Relaxed structures: amorphous SiO2/HfO2 with an oxide layer of 75% Ce and 25% Nd

Each slab has the added oxide between SiO2 below and HfO2 above. Learned potentials melted, quenched and relaxed it. DFT then relaxed only its middle, for up to 12 steps.

A slab (Ce6Hf24Nd2O111Si24), relaxed in r2SCAN:
167
Lattice="10.5 0 0 0 10.5 0 0 0 30" pbc="T T F"
O 9.397 2.346 5.47
O 0.727 4.237 5.503
O 8.346 4.826 5.477
O 1.41 1.772 5.939
Si 9.644 3.925 5.871
O 10.32 10.194 5.96
O 3.377 3.662 6.147
O 6.551 6.678 6.083
Si 10.37 1.303 6.256
Si 1.814 3.294 6.35
O 2.364 9.515 6.464
Si 7.235 5.285 6.593
O 6.019 4.172 6.738
O 4.699 8.564 6.689
Si 0.819 9.331 6.915
O 4.219 6.012 7.008
Si 4.443 4.417 7.131
Si 5.361 7.169 7.075
O 0.429 7.787 7.244
O 9.6 4.135 7.458
Si 3.451 9.07 7.593
O 9.992 1.498 7.837
O 1.483 3.366 7.948
O 7.773 5.666 8.103
O 2.749 7.837 8.43
O 0.869 9.965 8.415
Si 0.24 4.218 8.577
Si 1.226 7.245 8.592
O 5.928 7.349 8.603
O 4.053 10.207 8.595
O 4.112 3.984 8.655
O 0.948 5.666 8.688
Si 10.428 0.563 9.09
Si 7.153 6.546 9.316
O 9.196 10.087 9.508
O 5.729 1.386 9.844
Si 4.301 0.596 9.899
O 8.131 7.684 9.91
O 3.268 1.862 10.046
O 10.051 3.836 9.971
Si 3.764 3.401 10.085
O 0.726 7.822 10.074
O 0.311 1.421 10.38
O 6.785 5.497 10.501
Si 8.333 9.178 10.498
O 2.692 4.435 10.705
O 6.99 10.014 10.741
O 8.226 1.996 10.751
Si 9.756 2.558 10.917
Si 6.856 1.116 10.992
O 5.039 3.537 11.128
O 4.185 10.098 11.149
Si 1.236 7.895 11.616
Si 5.892 4.849 11.679
O 2.305 6.734 11.823
Si 3.115 5.392 11.954
O 4.678 5.932 11.958
O 8.922 9.117 12.005
O 1.839 9.356 12.066
O 10.124 2.985 12.411
O 6.396 1.368 12.53
Si 3.393 9.811 12.534
O 0.164 7.551 12.786
O 6.473 4.365 13.082
O 8.066 6.741 13.095
Si 9.098 7.935 13.123
O 2.961 4.43 13.233
O 3.367 0.684 13.401
O 3.873 8.569 13.411
O 10.197 0.647 13.742
Ce 4.691 2.466 13.73
O 6.566 9.298 13.824
Si 10.159 2.264 13.901
Ce 5.541 7.335 14.246
Ce 7.718 0.315 14.32
O 8.659 2.525 14.482
Nd 8.338 4.941 14.641
O 9.204 8.657 14.59
O 0.863 2.871 14.733
Ce 0.874 9.57 14.8
O 0.284 5.511 14.858
Hf 2.19 4.38 15.108
O 3.508 2.886 15.309
O 5.98 1.753 15.443
O 3.322 6.145 15.386
O 6.665 6.258 15.439
O 2.525 9.678 16.114
O 4.908 8.35 16.166
Si 0.315 6.123 16.36
O 1.061 7.565 16.436
O 7.337 10.064 16.37
O 10.315 10.044 16.471
Hf 3.16 7.627 16.725
Nd 4.667 0.05 16.847
O 9.256 6.305 16.805
O 8.191 3.93 16.879
O 5.126 4.185 17.022
O 1.352 4.981 17.049
Hf 6.551 2.89 17.212
Ce 8.622 8.71 17.17
O 6.237 1.19 18.3
O 3.128 1.198 18.381
O 3.435 8.977 18.393
O 10.414 1.181 18.525
Hf 8.493 5.088 18.543
O 3.396 6.453 18.467
O 6.861 6.489 18.544
Ce 1.362 10.245 18.462
Hf 5.181 5.146 18.75
O 10.027 8.688 18.788
O 6.709 3.917 19.033
O 10.482 5.912 18.982
Hf 1.847 5.02 19.115
O 7.451 9.184 19.176
O 3.728 4.014 19.536
O 9.2 3.713 19.694
Hf 6.643 0.35 20.043
O 1.382 3.347 19.956
Hf 3.193 2.131 20.147
Hf 10.173 2.153 20.211
Hf 6.763 7.608 20.242
Hf 3.502 7.954 20.179
O 1.643 8.764 20.247
Hf 0.026 7.456 20.258
O 5.255 9.034 20.428
O 5.062 6.412 20.587
O 8.572 6.666 20.649
O 1.558 0.98 20.688
O 8.465 0.967 20.698
O 4.938 1.188 20.728
O 1.781 6.298 20.697
O 3.308 2.328 22.35
O 6.809 2.33 22.351
O 10.303 2.332 22.352
O 3.308 7.58 22.362
O 6.809 7.582 22.363
O 10.301 7.583 22.364
O 3.31 10.301 22.547
O 3.311 5.055 22.554
O 6.812 5.055 22.555
O 10.311 5.057 22.558
O 6.811 10.302 22.55
O 10.309 10.304 22.55
Hf 1.56 0.917 22.833
Hf 5.062 0.916 22.833
Hf 8.559 0.92 22.836
Hf 1.56 6.169 22.847
Hf 5.062 6.168 22.847
Hf 8.56 6.173 22.85
Hf 3.311 3.579 23.936
Hf 6.811 3.579 23.938
Hf 10.31 3.581 23.939
Hf 3.31 8.835 23.942
Hf 6.81 8.834 23.945
Hf 10.309 8.836 23.946
O 1.559 2.287 24.304
O 5.06 2.286 24.305
O 8.559 2.287 24.311
O 1.557 7.54 24.317
O 5.059 7.539 24.319
O 8.557 7.54 24.325
O 1.564 4.727 24.37
O 5.061 4.726 24.369
O 8.562 4.728 24.371
O 1.561 9.982 24.364
O 5.059 9.982 24.365
O 8.56 9.983 24.367

A slab (Ce6Hf24Nd2O111Si24), relaxed in r2SCAN:
167
Lattice="10.5 0 0 0 10.5 0 0 0 29" pbc="T T F"
O 9.19 0.723 5.042
O 6.332 1.3 5.021
O 3.861 0.31 5.184
O 1.359 10.039 5.268
O 3.289 8.157 5.448
O 3.444 5.372 5.6
Si 7.74 1.018 5.795
Si 2.856 9.693 5.83
Si 10.483 0.13 5.913
Si 4.929 1.329 5.875
O 4.402 2.863 5.955
Si 3.821 6.833 6.227
O 5.456 6.79 6.244
O 7.414 4.981 6.514
O 1.947 3.514 6.6
Si 3.469 4.04 6.55
O 8.003 7.577 6.61
O 7.447 10.14 6.577
O 9.841 3.925 6.748
O 0.426 1.409 6.783
O 7.867 2.301 6.782
O 9.927 9.384 6.786
Si 6.879 6.454 6.939
Si 0.567 2.962 7.174
Si 8.284 3.799 7.21
Si 8.409 9.022 7.215
O 5.157 0.792 7.408
O 3.045 9.826 7.46
O 3.082 6.84 7.705
O 3.98 4.497 8.055
O 5.314 8.679 8.228
Si 4.472 10.071 8.234
O 6.716 6.516 8.558
O 0.556 2.949 8.792
O 8.104 3.951 8.801
O 8.279 9.181 8.807
Si 4.031 7.581 8.898
Si 7.238 5.223 9.497
O 4.491 0.202 9.716
Si 4.349 4.612 9.665
O 9.515 0.755 9.842
O 4.343 6.257 9.812
O 5.937 4.353 9.9
Si 0.171 1.942 9.993
O 3.352 8.378 10.143
Si 9.152 9.668 10.085
O 1.546 1.193 10.441
O 0.066 8.946 10.441
O 8.021 6.231 10.543
O 3.517 4.103 10.931
O 5.897 7.919 11.084
O 10.213 2.962 11.169
O 8.147 9.028 11.262
Si 7.425 7.527 11.383
Ce 5.402 10.283 11.546
Si 2.149 0.914 11.914
O 6.788 1.156 11.926
Si 0.73 8.697 11.912
Ce 3.794 7.098 11.974
O 1.523 7.267 12.017
O 3.694 1.189 12.204
O 7.336 4.266 12.272
O 1.778 9.883 12.303
Si 10.335 2.505 12.724
O 9.286 1.278 12.897
O 1.397 2.017 12.914
O 5.137 5.605 12.896
O 7.533 6.891 12.91
O 10.13 8.547 13.086
Hf 7.45 2.543 13.218
Si 6.75 5.452 13.204
O 4.831 8.628 13.294
Ce 3.633 3.506 13.379
O 9.781 3.691 13.668
O 2.016 5.055 13.728
O 5.559 2.606 13.9
Ce 0.235 6.316 13.876
Nd 9.109 10.204 14.649
O 7.026 4.94 14.711
O 6.718 9.891 14.728
Si 5.539 8.771 14.781
O 2.305 7.51 14.996
O 3.2 2.262 15.065
O 7.931 2.14 15.154
O 0.037 1.517 15.537
O 4.04 4.974 15.545
O 10.372 5.279 15.566
O 5.852 7.391 15.556
O 4.315 9.491 15.621
O 9.917 8.37 15.694
Hf 9.6 3.239 15.885
Nd 5.557 1.5 16.03
Si 2.873 8.72 15.959
O 1.885 9.98 16.001
Hf 5.949 5.505 16.335
Hf 1.939 1.416 16.369
Ce 2.316 5.581 16.427
O 1.156 3.499 16.917
O 5.555 3.556 17.309
O 7.635 5.564 17.345
O 3.206 7.882 17.326
Si 10.034 8.176 17.277
O 3.732 1.323 17.55
O 0.427 6.819 17.59
O 8.826 2.946 17.7
O 7.11 0.579 17.759
O 8.443 8.121 17.807
O 4.824 5.939 18.172
O 0.31 9.277 18.18
O 1.07 1.399 18.255
O 2.308 5.02 18.721
Hf 7.333 9.339 18.844
O 5.168 9.617 18.842
Hf 1.052 3.334 18.979
Hf 4.37 7.72 19.002
Hf 8.012 1.829 19.105
Hf 4.88 4 19.107
Ce 8.133 5.903 19.301
Hf 4.078 0.767 19.434
O 10.271 4.834 19.479
Hf 0.971 6.476 19.52
O 8.822 10.445 19.505
Hf 0.533 0.116 19.618
O 5.984 2.159 19.78
O 6.413 7.7 19.829
O 2.515 10.254 19.832
O 2.993 2.69 19.864
O 6.487 4.676 19.892
O 9.94 2.195 19.994
O 2.701 7.505 20.002
O 9.773 7.467 20.035
O 0.999 1.063 21.605
O 4.496 1.064 21.606
O 7.998 1.063 21.606
O 1 6.314 21.609
O 4.497 6.313 21.61
O 7.995 6.315 21.61
O 0.997 3.585 21.797
O 4.497 3.586 21.802
O 7.998 3.586 21.8
O 0.997 8.835 21.8
O 4.5 8.838 21.799
O 7.996 8.835 21.803
Hf 2.746 2.468 22.09
Hf 6.247 2.468 22.09
Hf 9.747 2.467 22.09
Hf 2.748 7.718 22.093
Hf 6.246 7.716 22.096
Hf 9.747 7.717 22.094
Hf 0.998 5.051 23.188
Hf 4.497 5.052 23.191
Hf 7.997 5.051 23.189
Hf 0.998 10.302 23.186
Hf 4.499 10.302 23.188
Hf 7.998 10.301 23.189
O 2.746 1.091 23.563
O 6.248 1.086 23.557
O 9.747 1.087 23.559
O 2.744 3.9 23.617
O 6.248 3.896 23.619
O 9.748 3.898 23.617
O 2.747 6.342 23.565
O 6.244 6.337 23.565
O 9.747 6.338 23.563
O 6.246 9.146 23.624
O 9.748 9.148 23.62
O 2.749 9.152 23.616

A slab (Ce6Hf24Nd2O111Si24), relaxed in r2SCAN:
167
Lattice="10.5 0 0 0 10.5 0 0 0 29" pbc="T T F"
O 3.067 4.83 5.01
O 5.625 4.54 5.13
O 4.667 7.1 5.079
O 2.52 8.545 5.206
O 5.421 1.825 5.391
O 1.335 2.779 5.42
Si 4.436 5.567 5.524
O 0.04 7.7 5.54
O 4.965 9.688 5.523
O 0.708 10.421 5.463
O 9.241 5.176 5.651
Si 4.02 8.399 5.815
O 3.071 0.876 5.912
O 7.597 3.036 5.889
Si 1.106 8.886 5.923
Si 1.522 1.25 6.026
Si 5.995 3.208 5.995
Si 2.011 4.146 6.052
Si 4.64 0.647 6.157
Si 10.241 6.297 6.318
O 1.077 5.396 6.506
Si 8.636 4.002 6.62
O 4.352 5.691 7.145
O 9.753 3.099 7.361
O 2.792 3.655 7.406
O 3.855 8.33 7.444
O 5.402 3.393 7.519
O 1.316 8.785 7.55
O 1.115 1.322 7.571
O 5.012 0.699 7.741
O 9.558 6.74 7.738
O 7.817 4.798 7.776
Si 4.153 4.334 8.004
Si 10.461 2.067 8.379
Si 2.661 8.774 8.467
Si 8.626 5.834 8.706
Si 4.56 0.422 9.249
O 9.6 0.949 9.187
O 3.13 10.158 9.163
O 0.665 2.999 9.501
O 4.015 4.377 9.606
O 7.52 6.596 9.63
O 2.373 7.798 9.735
O 9.645 5.188 9.761
O 4.284 1.796 10.027
O 5.749 10.121 10.014
O 0.394 9.386 10.302
Si 10.062 0.248 10.595
Si 3.863 3.174 10.708
Si 1.328 8.197 10.918
Si 0.839 2.91 11.102
Si 7.289 6.676 11.245
Si 10.038 5.586 11.278
O 0.576 6.829 11.343
O 2.416 3.057 11.419
O 8.796 10.274 11.445
O 0.372 1.384 11.474
Si 5.908 9.517 11.517
O 6.821 8.181 11.558
O 0.089 4.164 11.837
O 6.195 5.665 11.837
O 4.832 3.474 11.954
O 8.7 6.233 11.983
O 4.4 9.199 11.951
O 1.891 8.833 12.299
O 6.553 0.054 12.594
Si 5.035 4.929 12.687
Si 8.162 0.134 12.907
O 3.696 5.783 12.86
Si 3.246 9.377 13.053
O 8.733 1.501 13.482
O 3.162 0.329 13.747
O 8.569 9.498 14.023
O 5.37 4.461 14.207
O 3.504 8.366 14.296
O 0.909 2.788 14.386
O 0.774 5.878 14.391
Nd 3.447 2.514 14.695
Nd 10.29 7.874 14.68
Ce 10.386 1.088 14.955
Ce 3.364 6.219 15.048
O 0.929 9.725 15.08
O 8.599 4.432 15.58
O 2.604 4.383 15.738
Ce 0.325 4.45 15.778
O 5.264 9.88 15.874
Ce 6.624 4.372 16.077
Ce 7.242 9.621 16.109
Ce 2.986 9.701 16.092
O 5.256 2.524 16.235
O 8.687 0.919 16.325
O 2.095 1.306 16.251
O 5.266 6.357 16.285
O 1.891 7.441 16.265
O 8.685 7.762 16.252
O 0.05 2.978 17.709
O 0.05 5.711 17.895
O 7.138 3.021 17.968
O 3.593 8.326 17.973
O 6.918 8.292 17.997
O 3.6 0.436 18.066
O 6.948 0.45 18.081
O 7.093 5.699 18.052
O 0.091 0.49 18.164
Hf 5.264 1.894 18.232
O 3.484 2.954 18.159
O 3.472 5.785 18.185
O 0.055 8.224 18.153
Hf 8.821 1.706 18.292
Hf 1.801 1.779 18.333
Hf 5.244 6.975 18.312
Hf 8.789 7.158 18.257
Hf 1.798 7.113 18.35
Hf 0.026 4.453 19.549
Hf 3.498 4.381 19.61
Hf 7.118 4.391 19.62
Hf 0.051 9.634 19.63
O 5.349 3.31 19.72
O 8.874 3.261 19.738
Hf 3.6 9.663 19.65
Hf 6.949 9.651 19.653
O 1.672 3.294 19.771
O 1.855 8.553 19.821
O 8.716 8.558 19.754
O 5.269 8.483 19.864
O 1.85 0.581 20.043
O 8.751 0.57 20.014
O 1.697 5.824 20.037
O 5.332 5.798 20.014
O 8.829 5.832 19.997
O 5.277 0.577 20.052
O 0.041 4.683 21.718
O 3.538 4.681 21.72
O 7.037 4.682 21.718
O 0.039 9.933 21.716
O 3.538 9.931 21.717
O 7.039 9.932 21.715
O 0.041 1.959 21.911
O 3.54 1.959 21.912
O 7.039 1.958 21.91
O 0.04 7.209 21.912
O 3.539 7.207 21.915
O 7.04 7.208 21.91
Hf 1.789 0.846 22.201
Hf 5.289 0.845 22.2
Hf 8.79 0.846 22.2
Hf 1.789 6.095 22.203
Hf 5.289 6.095 22.203
Hf 8.79 6.095 22.202
Hf 0.04 3.431 23.301
Hf 3.54 3.43 23.302
Hf 7.04 3.43 23.301
Hf 0.04 8.682 23.301
Hf 3.541 8.681 23.302
Hf 7.04 8.681 23.299
O 1.79 2.283 23.726
O 5.29 2.285 23.725
O 8.789 2.283 23.724
O 1.787 4.726 23.678
O 5.289 4.726 23.677
O 8.789 4.724 23.674
O 1.79 7.534 23.727
O 5.291 7.536 23.725
O 8.79 7.534 23.726
O 1.787 9.976 23.675
O 5.29 9.976 23.674
O 8.788 9.975 23.672

A slab (Ce6Hf24Nd2O111Si24), relaxed in r2SCAN:
167
Lattice="10.5 0 0 0 10.5 0 0 0 30" pbc="T T F"
O 4.816 9.271 5.484
O 5.303 1.534 5.611
O 2.946 6.941 5.708
O 7.318 10.379 5.696
O 1.127 8.597 5.798
O 5.71 4.229 5.912
Si 5.718 0.02 6.058
O 1.994 0.681 6.128
O 5.503 6.865 6.192
Si 4.252 7.87 6.2
O 0.053 6.23 6.275
O 7.854 5.862 6.41
Si 1.434 7.113 6.393
O 9.991 10.393 6.402
Si 5.011 2.874 6.493
O 3.381 3.003 6.459
O 0.699 2.908 6.568
Si 1.025 9.971 6.627
Si 8.499 0.38 6.708
O 8.59 2.023 6.685
Si 6.28 5.552 6.699
Si 2.096 2.129 6.884
Si 9.253 5.872 7.243
Si 9.8 2.844 7.415
O 5.594 0.103 7.681
O 3.852 8.416 7.667
O 9.397 4.352 7.781
O 5.571 2.79 8.037
O 1.685 7.072 8.013
O 1.512 9.627 8.157
O 8.112 10.235 8.151
O 6.005 5.307 8.3
O 2.183 1.842 8.488
O 9.069 6.907 8.506
Si 2.499 8.381 8.549
O 10.091 1.973 8.752
Si 6.66 10.375 8.863
Si 5.738 3.947 9.176
Si 1.018 2.225 9.561
O 6.252 9.036 9.662
O 4.258 4.037 9.847
O 6.766 1.035 9.964
O 1.534 3.697 10.051
Si 9.232 7.024 10.077
O 2.821 8.541 10.116
O 6.82 3.584 10.309
O 10.163 8.343 10.316
O 7.771 7.183 10.697
Si 2.943 4.118 10.784
O 0.703 1.357 10.902
O 5.229 6.967 10.894
Si 6.438 8.049 10.92
O 9.901 5.834 10.959
Si 7.037 2.154 11.089
O 2.873 5.673 11.273
O 8.627 2.137 11.535
Si 2.85 9.088 11.66
Si 10.347 8.85 11.827
Si 9.933 1.277 11.899
O 3.637 10.452 11.927
Si 4.107 6.512 11.954
O 9.415 10.206 11.983
O 3.106 3.171 12.085
O 1.324 9.289 12.182
O 6.086 1.907 12.361
O 6.6 8.781 12.357
Si 9.741 5.997 12.585
O 3.42 7.859 12.565
O 9.72 7.695 12.819
Ce 4.053 1.637 13.247
O 8.404 5.349 13.195
O 4.67 5.648 13.177
O 10.426 1.716 13.392
O 0.464 5.312 13.38
Ce 7.931 9.504 13.941
Ce 2.55 5.19 14.553
Si 0.399 0.791 14.733
Nd 6.536 5.739 14.686
O 10.025 9.949 14.669
O 2.012 0.679 14.854
O 3.127 3.2 14.881
O 6.978 3.416 14.914
Ce 9.441 3.901 14.928
O 4.802 1.193 15.283
O 7.383 8.076 15.288
O 7.411 0.265 15.655
O 0.847 4.542 15.832
O 4.492 5.773 15.798
O 10.421 1.829 15.913
O 8.71 5.498 15.883
O 2.122 7.046 15.867
Hf 6.482 2.034 16.227
Ce 3.019 1.784 16.647
Nd 0.022 6.6 16.916
Hf 3.761 7.187 16.962
O 5.245 8.582 16.996
O 8.253 2.921 17.124
O 4.958 2.986 17.217
Hf 7.445 9.209 17.165
O 9.027 8.126 17.545
Hf 9.897 1.803 17.941
O 9.213 0.032 17.978
O 3.575 0.371 18.236
O 6.46 0.466 18.207
O 1.335 1.681 18.417
O 3.504 5.693 18.366
O 9.839 4.943 18.522
O 6.549 5.542 18.593
O 3.193 8.197 18.708
Hf 4.743 4.124 18.94
Hf 7.998 4.102 18.873
Hf 4.9 9.344 18.947
O 6.816 8.541 19.002
O 0.657 7.419 19.166
O 8.749 2.299 19.571
O 3.351 2.957 19.595
O 6.334 3.076 19.659
Ce 9.935 9.242 19.683
Hf 2.822 1.112 19.987
Hf 6.925 1.198 20.072
Hf 10.19 6.014 20.208
Hf 3.204 6.682 20.161
Hf 6.747 6.867 20.186
O 8.744 7.551 20.344
O 4.93 7.862 20.439
O 4.89 0.269 20.505
O 8.278 5.12 20.638
O 4.794 5.343 20.625
O 1.376 10.312 20.579
O 1.552 5.43 20.674
O 8.313 10.361 20.659
O 3.151 1.239 22.274
O 6.647 1.236 22.276
O 10.151 1.235 22.28
O 3.153 6.489 22.282
O 6.649 6.485 22.285
O 10.148 6.485 22.285
O 3.146 3.962 22.477
O 6.647 3.961 22.476
O 10.152 3.958 22.475
O 3.147 9.213 22.48
O 6.65 9.208 22.475
O 10.148 9.209 22.471
Hf 1.399 5.074 22.769
Hf 4.897 5.075 22.77
Hf 8.4 5.075 22.767
Hf 1.397 10.325 22.761
Hf 4.9 10.323 22.762
Hf 8.398 10.324 22.761
Hf 3.148 2.486 23.861
Hf 6.647 2.488 23.86
Hf 10.149 2.489 23.862
Hf 3.148 7.739 23.866
Hf 6.649 7.737 23.866
Hf 10.149 7.741 23.864
O 1.406 1.193 24.234
O 4.9 1.193 24.234
O 8.392 1.196 24.232
O 1.405 6.446 24.238
O 4.899 6.442 24.244
O 8.4 6.445 24.24
O 1.397 3.633 24.294
O 4.894 3.633 24.29
O 8.4 3.635 24.287
O 1.394 8.886 24.288
O 4.9 8.883 24.288
O 8.399 8.886 24.288

A slab (Ce6Hf24Nd2O111Si24), relaxed in r2SCAN:
167
Lattice="10.5 0 0 0 10.5 0 0 0 30" pbc="T T F"
O 3.835 1.949 5.495
O 5.42 7.312 5.493
O 4.566 9.791 5.577
O 4.214 4.76 5.742
O 7.179 9.641 5.655
O 2.009 0.063 5.928
O 2.869 7.014 6.032
O 0.617 8.298 5.985
O 9.753 10.49 5.987
Si 3.579 0.453 6.138
O 0.619 5.64 6.121
Si 5.799 8.831 6.06
Si 4.319 6.324 6.237
O 7.817 1.751 6.344
Si 3.627 3.347 6.341
Si 8.202 0.136 6.467
O 2.006 3.444 6.518
Si 0.658 9.84 6.483
O 9.778 3.491 6.629
Si 1.352 7.005 6.581
Si 0.667 4.243 6.951
Si 8.435 2.931 7.329
O 3.978 0.544 7.716
O 4.425 3.103 7.736
O 5.976 8.555 7.653
O 4.625 6.351 7.84
O 7.401 4.099 7.852
O 0.725 9.852 8.092
O 8.092 10.269 8.061
O 1.272 7.04 8.214
O 0.771 4.534 8.549
Si 4.677 1.736 8.575
O 8.822 2.155 8.695
Si 5.634 7.336 8.666
O 6.238 1.427 8.899
O 9.272 5.95 8.888
Si 7.788 0.97 9.11
Si 7.867 5.153 9.061
Si 0.382 5.994 9.069
O 6.863 6.361 9.115
Si 1.058 10.129 9.683
O 3.819 1.913 9.922
O 4.983 7.775 10.093
O 2.654 10.038 10.101
O 0.542 1.032 10.3
O 7.868 4.337 10.49
O 0.92 6.122 10.535
O 0.31 8.926 10.523
O 7.779 0.478 10.656
Si 3.585 0.625 10.898
O 5.127 0.071 11.041
Si 6.466 0.804 11.57
O 6.338 2.47 11.661
Si 4.964 7.37 11.681
Si 7.62 3.486 11.811
O 4.4 5.827 11.83
Si 0.898 5.882 12.094
Si 0.153 8.76 12.127
O 3.01 1.164 12.294
Nd 0.801 1.727 12.351
O 8.824 2.457 12.383
O 6.424 7.484 12.394
O 2.034 4.782 12.463
O 9.998 5.361 12.623
O 9.171 8.354 12.569
O 1.131 7.433 12.654
O 4.103 8.348 12.682
O 0.823 9.993 12.949
Si 3.573 5.041 12.985
O 6.539 0.38 13.126
O 7.607 4.266 13.283
O 4.152 3.592 13.376
Si 8.534 3.012 13.987
Ce 9.045 6.752 14.038
Ce 6.069 8.83 14.079
Ce 5.121 1.913 14.331
O 3.37 6.079 14.253
Nd 2.446 8.636 14.341
O 10.049 3.184 14.508
O 4.067 0.015 14.787
O 7.514 2.234 14.944
O 7.415 7.603 15.063
O 0.004 8.22 15.103
O 5.197 3.873 15.771
O 10.147 5.713 15.812
O 4.622 8.234 15.816
O 6.505 10.475 16.067
Ce 3.777 5.923 16.377
Hf 10.398 3.805 16.498
O 4.363 1.616 16.736
O 9.905 1.685 16.704
O 1.994 4.655 16.745
O 2.238 7.67 16.683
Hf 4.742 10.007 16.831
Hf 0.156 7.398 16.858
Si 4.974 3.058 17.131
O 8.515 3.972 17.151
Ce 8.1 1.296 17.306
O 8.905 7.21 17.816
O 6.244 2.764 18.117
O 4.127 4.045 18.071
O 0.449 3.456 18.444
O 0.623 9.025 18.362
O 5.976 9.307 18.407
O 3.644 6.455 18.505
O 3.522 9.772 18.595
O 6.48 6.198 18.732
O 0.996 6.309 18.71
Hf 7.506 4.357 18.843
O 8.57 9.998 18.843
Hf 2.196 4.46 18.902
Hf 2.369 8.069 18.928
Hf 7.564 8.105 18.943
O 8.444 2.424 19.392
O 2.647 2.542 19.579
Hf 10.165 9.648 20.03
O 8.952 4.864 20.057
Ce 4.547 2.777 20.193
Hf 10.181 2.84 20.189
Hf 4.931 6.232 20.19
Hf 4.941 9.572 20.163
Hf 10.231 6.339 20.302
O 8.953 7.939 20.437
O 3.547 4.811 20.481
O 3.705 7.965 20.489
O 5.69 0.892 20.633
O 0.408 0.978 20.557
O 6.162 4.454 20.619
O 0.909 4.555 20.733
O 6.251 8.034 20.675
O 1.041 8.075 20.684
O 4.974 2.768 22.36
O 10.229 2.752 22.361
O 4.978 6.258 22.36
O 10.232 6.255 22.363
O 4.976 9.756 22.353
O 10.226 9.761 22.356
O 7.508 6.256 22.55
O 2.253 9.761 22.548
O 2.253 2.762 22.56
O 7.503 2.762 22.555
O 2.256 6.259 22.556
O 7.5 9.758 22.559
Hf 1.138 1.01 22.842
Hf 6.39 1.01 22.842
Hf 1.14 4.511 22.847
Hf 6.387 4.511 22.845
Hf 1.14 8.011 22.84
Hf 6.389 8.005 22.841
Hf 3.724 2.762 23.946
Hf 8.974 2.757 23.944
Hf 3.725 6.261 23.946
Hf 8.973 6.256 23.943
Hf 3.724 9.76 23.936
Hf 8.976 9.757 23.941
O 5.016 1.012 24.308
O 10.267 1.005 24.316
O 5.018 4.513 24.32
O 10.267 4.506 24.317
O 5.017 8.011 24.313
O 10.267 8.012 24.31
O 2.577 1.009 24.367
O 7.827 1.011 24.369
O 2.576 4.513 24.377
O 7.826 4.511 24.372
O 2.577 8.014 24.367
O 7.827 8.003 24.369
